Relaxed crystal structures

Sr3MgPtO6 (R-3c), relaxed in r2SCAN:
{"group": "R-3c", "cell": {"a": 9.637, "c": 11.114}, "sites": [["Sr", "18e", 0.3655, 0, 0.25], ["Mg", "6a", 0, 0, 0.25], ["Pt", "6b", 0, 0, 0], ["O", "36f", 0.0211, 0.1724, 0.3841]]}

LiSr3OsO6 (R-3c), relaxed in r2SCAN:
{"group": "R-3c", "cell": {"a": 9.672, "c": 11.131}, "sites": [["Sr", "18e", 0.357, 0, 0.25], ["Li", "6a", 0, 0, 0.25], ["Os", "6b", 0, 0, 0], ["O", "36f", 0.0218, 0.1742, 0.3948]]}

LiSr3OsO6 (R-3c), relaxed in r2SCANh:
{"group": "R-3c", "cell": {"a": 9.653, "c": 11.095}, "sites": [["Sr", "18e", 0.3568, 0, 0.25], ["Li", "6a", 0, 0, 0.25], ["Os", "6b", 0, 0, 0], ["O", "36f", 0.0215, 0.1737, 0.3949]]}

Sr3MgTcO6 (R-3c), relaxed in r2SCAN:
{"group": "R-3c", "cell": {"a": 9.721, "c": 11.057}, "sites": [["Sr", "18e", 0.3625, 0, 0.25], ["Mg", "6a", 0, 0, 0.25], ["Tc", "6b", 0, 0, 0], ["O", "36f", 0.0212, 0.1722, 0.386]]}

Sr3AgOsO6 (R-3c), relaxed in r2SCAN:
{"group": "R-3c", "cell": {"a": 9.609, "c": 11.911}, "sites": [["Sr", "18e", 0.3538, 0, 0.25], ["Ag", "6a", 0, 0, 0.25], ["Os", "6b", 0, 0, 0], ["O", "36f", 0.0226, 0.1798, 0.4047]]}

Sr3ZnTcO6 (R-3c), relaxed in r2SCAN:
{"group": "R-3c", "cell": {"a": 9.702, "c": 11.117}, "sites": [["Sr", "18e", 0.3619, 0, 0.25], ["Zn", "6a", 0, 0, 0.25], ["Tc", "6b", 0, 0, 0], ["O", "36f", 0.0204, 0.1729, 0.3877]]}

LiSr3MoO6 (C2/c), relaxed in r2SCAN:
{"group": "C2/c", "cell": {"a": 9.17, "b": 9.743, "c": 6.806, "beta": 92.9}, "sites": [["Li", "4e", 0, 0.7362, 0.25], ["Sr", "4e", 0, 0.3952, 0.25], ["Sr", "8f", 0.1832, 0.0732, 0.3964], ["Mo", "4c", 0.25, 0.25, 0], ["O", "8f", 0.0752, 0.1513, 0.0564], ["O", "8f", 0.1294, 0.4131, 0.9162], ["O", "8f", 0.2276, 0.1845, 0.7194]]}

Sr3ScMoO6 (R-3c), relaxed in r2SCAN:
{"group": "R-3c", "cell": {"a": 9.781, "c": 11.244}, "sites": [["Sr", "18e", 0.3642, 0, 0.25], ["Sc", "6a", 0, 0, 0.25], ["Mo", "6b", 0, 0, 0], ["O", "36f", 0.0185, 0.1723, 0.3799]]}

Sr3YMoO6 (R-3c), relaxed in r2SCAN:
{"group": "R-3c", "cell": {"a": 9.855, "c": 11.568}, "sites": [["Sr", "18e", 0.3644, 0, 0.25], ["Y", "6a", 0, 0, 0.25], ["Mo", "6b", 0, 0, 0], ["O", "36f", 0.0203, 0.1776, 0.386]]}

Sr3ScTiO6 (R-3c), relaxed in r2SCAN:
{"group": "R-3c", "cell": {"a": 9.832, "c": 10.863}, "sites": [["Sr", "18e", 0.3616, 0, 0.25], ["Sc", "6a", 0, 0, 0.25], ["Ti", "6b", 0, 0, 0], ["O", "36f", 0.0225, 0.1732, 0.3861]]}

Sr3ScTiO6 (R-3c), relaxed in r2SCANh:
{"group": "R-3c", "cell": {"a": 9.817, "c": 10.852}, "sites": [["Sr", "18e", 0.3623, 0, 0.25], ["Sc", "6a", 0, 0, 0.25], ["Ti", "6b", 0, 0, 0], ["O", "36f", 0.0222, 0.173, 0.3852]]}

Sr3YTiO6 (R-3c), relaxed in r2SCANh:
{"group": "R-3c", "cell": {"a": 9.876, "c": 11.226}, "sites": [["Sr", "18e", 0.3622, 0, 0.25], ["Y", "6a", 0, 0, 0.25], ["Ti", "6b", 0, 0, 0], ["O", "36f", 0.0229, 0.1772, 0.3906]]}

Sr3YTiO6 (R-3c), relaxed in r2SCAN:
{"group": "R-3c", "cell": {"a": 9.891, "c": 11.241}, "sites": [["Sr", "18e", 0.3615, 0, 0.25], ["Y", "6a", 0, 0, 0.25], ["Ti", "6b", 0, 0, 0], ["O", "36f", 0.0232, 0.1772, 0.3912]]}

LiSr3OsO6 (C2/c), relaxed in r2SCAN:
{"group": "C2/c", "cell": {"a": 9.827, "b": 9.837, "c": 6.682, "beta": 88.23}, "sites": [["Sr", "4e", 0, 0.5939, 0.25], ["Li", "4e", 0, 0.2903, 0.25], ["Sr", "8f", 0.1608, 0.0837, 0.4501], ["Os", "4c", 0.25, 0.25, 0], ["O", "8f", 0.0921, 0.1379, 0.0903], ["O", "8f", 0.1343, 0.4123, 1.0698], ["O", "8f", 0.1888, 0.2478, 0.7205]]}

LiSr3OsO6 (C2), relaxed in r2SCAN:
{"group": "C2", "cell": {"a": 5.791, "b": 10.833, "c": 5.65, "beta": 105.39}, "sites": [["Os", "2a", 0, 0, 0], ["Sr", "2a", 0, 0.321, 0], ["Sr", "2a", 0, 0.6796, 0], ["Sr", "2b", 0, 0.494, 0.5], ["Li", "2b", 0, 0.0719, 0.5], ["O", "4c", 0.7639, 0.0062, 0.2075], ["O", "4c", 0.1882, 0.1297, 0.2253], ["O", "4c", 0.1969, 0.8709, 0.2034]]}
